Relaxed surfaces of ScAlZnO4 (P2/m)

Miller indices refer to the conventional cell with roughly a = 5.6 Å, b = 3.2 Å, c = 8.6 Å, beta = 103.0°. A slab's termination, or an adsorbate's site, needn't be the most stable one. Unless it was free, the lattice is the bulk crystal's, which may come from another functional.

A (001) slab (4 Al, 16 O, 4 Sc and 4 Zn atoms), relaxed in r2SCAN:
28
Lattice="3.2186 0 0 0 5.6299 0 0 0 29.8721" pbc="T T F"
O 0 0.181 7.492
O 1.609 2.693 7.493
Zn 1.609 4.725 7.756
Al 0 1.902 7.894
O 0 1.954 9.704
O 1.609 4.639 9.774
Sc 0 0.003 10.669
Sc 1.609 2.852 10.847
O 1.609 0.932 11.675
O 0 3.802 11.881
Zn 1.609 0.897 13.623
O 1.609 2.876 13.843
Al 0 3.728 13.753
O 0 5.505 14.099
O 0 3.7 15.773
O 1.609 0.699 16.029
Al 0 5.477 16.119
Zn 1.609 2.679 16.249
O 0 5.403 17.991
O 1.609 2.644 18.197
Sc 1.609 0.723 19.025
Sc 0 3.572 19.203
O 1.609 4.566 20.098
O 0 1.621 20.168
Al 0 1.673 21.978
Zn 1.609 4.48 22.117
O 1.609 0.882 22.379
O 0 3.394 22.38

A (110) slab (8 Al, 32 O, 8 Sc and 8 Zn atoms), relaxed in r2SCAN:
56
Lattice="6.485 0 0 -1.7837 8.4178 0 0 0 24.8244" pbc="T T F"
O 3.209 1.517 7.333
O -0.097 1.714 7.278
Zn 3.148 3.42 7.756
O 0.03 5.176 7.935
Al -0.058 3.375 7.971
O 3.003 5.324 7.998
Sc 1.55 0.847 8.278
Sc 4.829 0.799 8.28
O 1.475 3.03 8.724
Al 1.494 5.881 8.745
Zn 4.752 5.917 8.653
O 4.872 3.16 8.78
O 1.48 7.671 8.91
O 4.678 7.867 8.868
O 1.637 0.988 10.34
O 4.85 1.178 10.347
Al 4.817 3.044 10.549
O 1.387 5.373 10.51
Zn 1.595 2.943 10.634
O 4.839 5.169 10.572
Sc 1.46 8.294 10.998
Sc 4.705 8.312 10.997
O -0.131 3.332 11.406
O 3.312 3.135 11.508
Al -0.134 5.347 11.523
Zn 3.133 5.403 11.522
O -0.153 7.181 11.835
O 3.08 7.325 11.873
O 0.024 0.754 12.951
O 3.257 0.899 12.989
Zn -0.029 2.677 13.302
Al 3.238 2.732 13.301
O -0.208 4.944 13.316
O 3.235 4.747 13.419
Sc -0.14 8.203 13.826
Sc 3.1 8.185 13.828
Zn 1.509 5.136 14.19
O 1.717 2.706 14.314
O 4.75 2.91 14.253
Al 4.772 5.035 14.275
O 4.739 6.901 14.477
O 1.467 7.091 14.484
O 1.624 0.408 15.915
O 4.911 0.213 15.956
O 4.717 4.919 16.045
Al 1.61 2.198 16.079
O 1.629 5.049 16.1
Zn 4.837 2.163 16.172
Sc 1.553 7.233 16.546
Sc 4.76 7.28 16.544
O 0.101 2.755 16.826
O 3.074 2.903 16.89
Al 3.162 4.704 16.853
Zn -0.044 4.659 17.069
O 3.201 6.365 17.547
O -0.106 6.563 17.491

A (20-1) slab (8 Al, 32 O, 8 Sc and 8 Zn atoms), relaxed in r2SCAN:
56
Lattice="3.2186 0 0 0 16.7806 0 0 0 25.0421" pbc="T T F"
O 1.609 1.25 7.302
O 0 9.712 7.42
Zn 1.609 3.131 7.776
O 0 13.184 7.909
Al 0 11.43 8.007
O 1.609 5.117 8.083
Sc 0 0.596 8.347
Sc 1.609 8.813 8.358
O 1.609 11.188 8.723
Zn 1.609 14.028 8.652
O 0 2.808 8.834
Al 0 5.573 8.819
O 0 7.366 8.946
O 1.609 15.939 9.024
O 1.609 9.138 10.34
O 0 0.91 10.495
O 0 4.9 10.49
Al 0 2.784 10.588
Zn 1.609 11.101 10.663
O 1.609 13.461 10.808
Sc 1.609 16.419 11.057
Sc 0 8.07 11.163
O 1.609 2.965 11.42
Zn 1.609 5.148 11.646
O 0 11.432 11.623
Al 0 13.479 11.665
O 1.609 7.071 11.995
O 0 15.32 11.978
O 1.609 0.554 13.047
O 0 9.086 13.064
Zn 1.609 2.477 13.396
Al 0 10.927 13.377
O 0 12.974 13.419
O 1.609 4.66 13.622
Sc 0 16.335 13.879
Sc 1.609 7.987 13.985
O 1.609 10.944 14.234
Zn 1.609 13.305 14.379
Al 0 4.841 14.454
O 0 6.716 14.547
O 0 2.725 14.552
O 1.609 15.267 14.702
O 1.609 8.466 16.018
O 0 0.259 16.096
Al 0 2.052 16.223
O 0 4.817 16.208
O 1.609 13.218 16.319
Zn 1.609 10.377 16.39
Sc 0 7.029 16.695
Sc 1.609 15.593 16.684
O 1.609 2.508 16.959
Al 0 12.976 17.035
O 0 11.222 17.133
Zn 1.609 4.494 17.266
O 0 14.694 17.622
O 1.609 6.376 17.74
